Relaxed point defects in La4Ni2CdSn (I4/mcm)

Each is one defect in a periodic cell, named by the atoms that it adds and removes. Nearby atoms may have rearranged, and its site needn't be the most stable one. Unless it was free, the lattice is the bulk crystal's, which may come from another functional.

One interstitial H atom (Cd2HLa8Ni4Sn2, net moment 0.7 μB), relaxed in r2SCAN with the lattice free:
17
Lattice="-7.7636 0 0 0 -7.7636 0.0001 11.6454 11.6455 7.3167" pbc="T T T"
La 1.336 -2.556 1.702
La -1.327 2.545 1.702
La -2.579 -1.303 1.827
La 2.589 1.293 1.827
Sn 0.005 -0.005 3.588
H 3.886 -0.005 3.588
Sn 3.886 3.876 3.588
La 5.184 1.293 5.349
La 2.589 6.46 5.349
La 1.336 2.545 5.475
La 6.437 5.208 5.475
Cd 3.886 3.877 7.247
Ni 4.818 6.827 7.223
Cd 7.768 7.758 7.247
Ni 10.719 8.69 7.223
Ni 8.7 4.808 7.27
Ni 6.837 10.709 7.27
